Relaxed surfaces of Mg5Hg3 (P63/mcm)

Miller indices refer to the conventional cell with roughly a = 8.2 Å, c = 5.9 Å. A slab's termination, or an adsorbate's site, needn't be the most stable one. Unless it was free, the lattice is the bulk crystal's, which may come from another functional.

A (10-12) slab with H added as an adsorbate (1 H, 24 Hg and 40 Mg atoms), relaxed in r2SCAN with the first 32 atoms held:
65
Lattice="8.2186 0 0 0 15.4085 0 0 0 24.5936" pbc="T T F"
Hg 1.549 5.48 6.176
Hg 2.56 13.185 6.176
Mg 4.174 0.061 6.417
Mg 8.154 7.765 6.417
Hg 4.967 2.769 6.827
Mg 7.289 4.377 6.751
Hg 7.361 10.473 6.827
Mg 5.039 12.081 6.751
Mg 2.055 2.896 7.202
Mg 4.196 5.486 7.243
Mg 2.054 10.6 7.202
Mg 8.132 13.19 7.243
Hg 1.571 0.186 7.796
Mg 7.194 1.293 7.841
Hg 2.538 7.891 7.796
Mg 5.134 8.997 7.841
Hg 6.592 6.555 8.511
Hg 5.736 14.26 8.511
Mg 4.03 1.178 9.224
Mg 0.999 5.665 9.249
Mg 0.079 8.882 9.224
Mg 3.111 13.369 9.249
Hg 3.209 3.965 9.701
Hg 0.901 11.669 9.701
Mg 6.108 4.015 9.765
Mg 6.219 11.719 9.765
Mg 4.093 6.729 10.059
Mg 0.017 14.433 10.059
Mg 1.037 2.267 10.381
Mg 3.072 9.971 10.381
Hg 6.569 1.386 10.703
Hg 5.759 9.09 10.703
Hg 1.653 7.643 11.379
Hg 2.462 15.34 11.368
Mg 7.188 6.781 11.721
Mg 5.14 14.458 11.723
Mg 4.125 2.302 12.021
Mg 0.021 10.014 12.02
Mg 2.128 5.027 12.332
Mg 2.008 12.7 12.29
Hg 5.027 5.071 12.398
Hg 7.327 12.771 12.363
Mg 8.152 0.154 12.843
Mg 7.221 3.36 12.849
Mg 4.165 7.86 12.861
Mg 5.126 11.058 12.893
Hg 1.634 2.496 13.582
Hg 2.492 10.198 13.656
Mg 3.073 0.07 14.231
Hg 5.687 1.112 14.248
Mg 1.032 7.745 14.25
Hg 6.646 8.83 14.175
Mg 4.031 3.511 14.846
Mg 0.042 11.235 14.839
Mg 6.172 6.135 14.877
Mg 6.18 13.802 14.873
Hg 0.848 13.971 15.22
Mg 0.912 4.649 15.333
Hg 3.251 6.214 15.256
Mg 3.177 12.45 15.251
Mg 0.06 1.28 15.652
Mg 4.091 8.875 15.691
Hg 6.654 3.544 15.923
Hg 5.656 11.328 15.97
H 4.683 10.051 17.026

A (10-12) slab with H added as an adsorbate (1 H, 24 Hg and 40 Mg atoms), relaxed in r2SCAN with the first 32 atoms held:
65
Lattice="8.2186 0 0 0 15.4085 0 0 0 24.5936" pbc="T T F"
Hg 1.549 5.48 6.176
Hg 2.56 13.185 6.176
Mg 4.174 0.061 6.417
Mg 8.154 7.765 6.417
Hg 4.967 2.769 6.827
Mg 7.289 4.377 6.751
Hg 7.361 10.473 6.827
Mg 5.039 12.081 6.751
Mg 2.055 2.896 7.202
Mg 4.196 5.486 7.243
Mg 2.054 10.6 7.202
Mg 8.132 13.19 7.243
Hg 1.571 0.186 7.796
Mg 7.194 1.293 7.841
Hg 2.538 7.891 7.796
Mg 5.134 8.997 7.841
Hg 6.592 6.555 8.511
Hg 5.736 14.26 8.511
Mg 4.03 1.178 9.224
Mg 0.999 5.665 9.249
Mg 0.079 8.882 9.224
Mg 3.111 13.369 9.249
Hg 3.209 3.965 9.701
Hg 0.901 11.669 9.701
Mg 6.108 4.015 9.765
Mg 6.219 11.719 9.765
Mg 4.093 6.729 10.059
Mg 0.017 14.433 10.059
Mg 1.037 2.267 10.381
Mg 3.072 9.971 10.381
Hg 6.569 1.386 10.703
Hg 5.759 9.09 10.703
Hg 1.648 7.63 11.376
Hg 2.462 15.328 11.405
Mg 7.183 6.772 11.72
Mg 5.147 14.497 11.667
Mg 4.092 2.293 12.018
Mg 8.206 10.017 12.021
Mg 2.113 5 12.335
Mg 1.908 12.723 12.339
Hg 5.02 5.058 12.399
Hg 7.234 12.778 12.438
Mg 7.275 3.404 12.822
Mg 5.086 11.027 12.849
Mg 8.163 0.138 12.862
Mg 4.154 7.848 12.856
Hg 1.65 2.456 13.643
Hg 2.462 10.203 13.593
Hg 5.715 1.185 14.143
Mg 1.028 7.729 14.234
Hg 6.637 8.805 14.218
Mg 3.106 15.387 14.283
Mg 4.055 3.539 14.844
Mg 0.071 11.227 14.839
Mg 6.173 6.121 14.894
Mg 6.051 13.868 14.893
Hg 3.264 6.254 15.285
Hg 0.757 13.943 15.282
H 4.12 14.024 15.344
Mg 0.946 4.643 15.367
Mg 3.134 12.344 15.39
Mg 4.018 8.979 15.645
Mg 0.028 1.254 15.685
Hg 6.684 3.549 15.932
Hg 5.685 11.205 15.909

A (10-12) slab with N added as an adsorbate (24 Hg, 40 Mg and 1 N atoms), relaxed in r2SCAN with the first 32 atoms held:
65
Lattice="8.2186 0 0 0 15.4085 0 0 0 24.5936" pbc="T T F"
Hg 1.549 5.48 6.176
Hg 2.56 13.185 6.176
Mg 4.174 0.061 6.417
Mg 8.154 7.765 6.417
Hg 4.967 2.769 6.827
Mg 7.289 4.377 6.751
Hg 7.361 10.473 6.827
Mg 5.039 12.081 6.751
Mg 2.055 2.896 7.202
Mg 4.196 5.486 7.243
Mg 2.054 10.6 7.202
Mg 8.132 13.19 7.243
Hg 1.571 0.186 7.796
Mg 7.194 1.293 7.841
Hg 2.538 7.891 7.796
Mg 5.134 8.997 7.841
Hg 6.592 6.555 8.511
Hg 5.736 14.26 8.511
Mg 4.03 1.178 9.224
Mg 0.999 5.665 9.249
Mg 0.079 8.882 9.224
Mg 3.111 13.369 9.249
Hg 3.209 3.965 9.701
Hg 0.901 11.669 9.701
Mg 6.108 4.015 9.765
Mg 6.219 11.719 9.765
Mg 4.093 6.729 10.059
Mg 0.017 14.433 10.059
Mg 1.037 2.267 10.381
Mg 3.072 9.971 10.381
Hg 6.569 1.386 10.703
Hg 5.759 9.09 10.703
Hg 2.47 15.367 11.37
Hg 1.623 7.652 11.51
Mg 5.148 14.488 11.701
Mg 7.193 6.789 11.801
Mg 4.116 2.3 12.034
Mg 8.097 10.031 12.064
Mg 2.115 4.997 12.311
Hg 5.024 5.057 12.393
Mg 1.938 12.811 12.352
Hg 7.287 12.79 12.44
Mg 5.134 11.099 12.831
Mg 8.154 0.157 12.856
Mg 7.215 3.337 12.861
Mg 4.239 7.819 12.873
Hg 2.547 10.218 13.095
Hg 1.633 2.474 13.648
Hg 5.641 1.113 14.28
Hg 6.573 8.821 14.341
Mg 3.05 15.379 14.268
Mg 1.099 8.201 14.758
Mg 4.019 3.557 14.854
Mg 6.14 6.105 14.919
Mg 6.16 13.849 14.924
Hg 3.201 6.281 15.144
Mg 0.172 11.007 15.201
Hg 0.84 13.84 15.203
Mg 0.881 4.733 15.288
N 1.943 10.001 15.488
Mg 2.894 11.882 15.487
Mg 0.047 1.185 15.674
Mg 3.755 9.068 15.686
Hg 5.614 11.271 15.798
Hg 6.68 3.5 15.916

A (10-12) slab with N added as an adsorbate (24 Hg, 40 Mg and 1 N atoms), relaxed in r2SCAN with the first 32 atoms held:
65
Lattice="8.2186 0 0 0 15.4085 0 0 0 24.5936" pbc="T T F"
Hg 1.549 5.48 6.176
Hg 2.56 13.185 6.176
Mg 4.174 0.061 6.417
Mg 8.154 7.765 6.417
Hg 4.967 2.769 6.827
Mg 7.289 4.377 6.751
Hg 7.361 10.473 6.827
Mg 5.039 12.081 6.751
Mg 2.055 2.896 7.202
Mg 4.196 5.486 7.243
Mg 2.054 10.6 7.202
Mg 8.132 13.19 7.243
Hg 1.571 0.186 7.796
Mg 7.194 1.293 7.841
Hg 2.538 7.891 7.796
Mg 5.134 8.997 7.841
Hg 6.592 6.555 8.511
Hg 5.736 14.26 8.511
Mg 4.03 1.178 9.224
Mg 0.999 5.665 9.249
Mg 0.079 8.882 9.224
Mg 3.111 13.369 9.249
Hg 3.209 3.965 9.701
Hg 0.901 11.669 9.701
Mg 6.108 4.015 9.765
Mg 6.219 11.719 9.765
Mg 4.093 6.729 10.059
Mg 0.017 14.433 10.059
Mg 1.037 2.267 10.381
Mg 3.072 9.971 10.381
Hg 6.569 1.386 10.703
Hg 5.759 9.09 10.703
Hg 1.661 7.658 11.397
Hg 2.463 15.359 11.366
Mg 7.186 6.717 11.618
Mg 5.142 14.488 11.709
Mg 4.118 2.305 12.007
Mg 8.138 10.001 12.058
Mg 2.087 5.004 12.268
Mg 1.971 12.754 12.309
Hg 4.986 5.058 12.374
Hg 7.305 12.795 12.402
Mg 8.162 0.16 12.85
Mg 7.223 3.398 12.82
Mg 5.066 11.144 12.789
Mg 4.232 7.849 12.986
Hg 1.614 2.493 13.549
Hg 2.45 10.227 13.504
Mg 3.095 0.086 14.221
Hg 5.7 1.167 14.209
Mg 0.993 7.732 14.194
Hg 6.799 9.01 14.524
Mg 3.988 3.464 14.833
Mg 6.152 6.141 14.921
N 4.812 7.618 14.947
Mg 0.147 11.338 14.866
Mg 6.206 13.923 14.871
Mg 0.817 4.625 15.322
Hg 3.078 6.105 15.348
Mg 3.216 12.42 15.274
Hg 0.886 14.041 15.281
Mg 0.043 1.34 15.639
Mg 3.935 9.227 15.671
Hg 5.714 11.403 15.934
Hg 6.555 3.562 15.959

A (10-12) slab with N added as an adsorbate (24 Hg, 40 Mg and 1 N atoms), relaxed in r2SCAN with the first 32 atoms held:
65
Lattice="8.2186 0 0 0 15.4085 0 0 0 24.5936" pbc="T T F"
Hg 1.549 5.48 6.176
Hg 2.56 13.185 6.176
Mg 4.174 0.061 6.417
Mg 8.154 7.765 6.417
Hg 4.967 2.769 6.827
Mg 7.289 4.377 6.751
Hg 7.361 10.473 6.827
Mg 5.039 12.081 6.751
Mg 2.055 2.896 7.202
Mg 4.196 5.486 7.243
Mg 2.054 10.6 7.202
Mg 8.132 13.19 7.243
Hg 1.571 0.186 7.796
Mg 7.194 1.293 7.841
Hg 2.538 7.891 7.796
Mg 5.134 8.997 7.841
Hg 6.592 6.555 8.511
Hg 5.736 14.26 8.511
Mg 4.03 1.178 9.224
Mg 0.999 5.665 9.249
Mg 0.079 8.882 9.224
Mg 3.111 13.369 9.249
Hg 3.209 3.965 9.701
Hg 0.901 11.669 9.701
Mg 6.108 4.015 9.765
Mg 6.219 11.719 9.765
Mg 4.093 6.729 10.059
Mg 0.017 14.433 10.059
Mg 1.037 2.267 10.381
Mg 3.072 9.971 10.381
Hg 6.569 1.386 10.703
Hg 5.759 9.09 10.703
Hg 1.674 7.679 11.29
Hg 2.464 15.328 11.379
Mg 5.152 14.455 11.685
Mg 7.249 6.567 11.79
Mg 4.143 2.289 11.993
Mg 8.167 9.963 12.051
Hg 4.798 5.062 12.309
Mg 2.002 12.687 12.319
Mg 1.753 5.027 12.364
Hg 7.312 12.755 12.388
Mg 8.14 0.151 12.837
Mg 5.055 11.083 12.847
Mg 7.274 3.612 12.906
Mg 4.167 7.86 12.867
Hg 1.699 2.367 13.522
N 8.149 5.524 13.556
Hg 2.396 10.111 13.622
Mg 0.861 7.447 14.067
Hg 5.717 1.199 14.212
Mg 3.167 15.371 14.234
Hg 6.629 8.876 14.347
Mg 6.333 6.065 14.637
Mg 4.028 3.568 14.779
Mg 0.049 11.299 14.838
Mg 6.156 13.887 14.876
Mg 0.912 4.584 15.204
Hg 3.279 6.265 15.27
Hg 0.859 14.015 15.262
Mg 3.122 12.33 15.35
Mg 0.071 1.344 15.613
Mg 4.017 8.997 15.685
Hg 5.619 11.303 15.856
Hg 6.613 3.605 16.047

A (10-12) slab (24 Hg and 40 Mg atoms), relaxed in r2SCAN with the first 32 atoms held:
64
Lattice="8.2186 0 0 0 15.4085 0 0 0 24.5936" pbc="T T F"
Hg 1.549 5.48 6.176
Hg 2.56 13.185 6.176
Mg 4.174 0.061 6.417
Mg 8.154 7.765 6.417
Hg 4.967 2.769 6.827
Mg 7.289 4.377 6.751
Hg 7.361 10.473 6.827
Mg 5.039 12.081 6.751
Mg 2.055 2.896 7.202
Mg 4.196 5.486 7.243
Mg 2.054 10.6 7.202
Mg 8.132 13.19 7.243
Hg 1.571 0.186 7.796
Mg 7.194 1.293 7.841
Hg 2.538 7.891 7.796
Mg 5.134 8.997 7.841
Hg 6.592 6.555 8.511
Hg 5.736 14.26 8.511
Mg 4.03 1.178 9.224
Mg 0.999 5.665 9.249
Mg 0.079 8.882 9.224
Mg 3.111 13.369 9.249
Hg 3.209 3.965 9.701
Hg 0.901 11.669 9.701
Mg 6.108 4.015 9.765
Mg 6.219 11.719 9.765
Mg 4.093 6.729 10.059
Mg 0.017 14.433 10.059
Mg 1.037 2.267 10.381
Mg 3.072 9.971 10.381
Hg 6.569 1.386 10.703
Hg 5.759 9.09 10.703
Hg 1.653 7.639 11.381
Hg 2.457 15.342 11.379
Mg 7.187 6.772 11.715
Mg 5.142 14.476 11.71
Mg 4.123 2.301 12.027
Mg 8.201 10.005 12.026
Mg 2.125 5.017 12.328
Mg 1.982 12.72 12.328
Hg 5.031 5.07 12.398
Hg 7.298 12.774 12.395
Mg 7.234 3.363 12.849
Mg 8.155 0.149 12.857
Mg 4.175 7.852 12.857
Mg 5.096 11.067 12.85
Hg 1.646 2.484 13.604
Hg 2.461 10.183 13.598
Mg 3.086 0.028 14.242
Mg 1.021 7.731 14.242
Hg 5.684 1.136 14.251
Hg 6.642 8.84 14.253
Mg 4.041 3.544 14.844
Mg 0.066 11.245 14.841
Mg 6.171 6.138 14.891
Mg 6.158 13.843 14.889
Hg 3.26 6.263 15.273
Mg 3.176 12.354 15.335
Hg 0.85 13.96 15.264
Mg 0.937 4.653 15.35
Mg 0.06 1.271 15.661
Mg 4.048 8.981 15.659
Hg 6.674 3.553 15.92
Hg 5.655 11.26 15.926
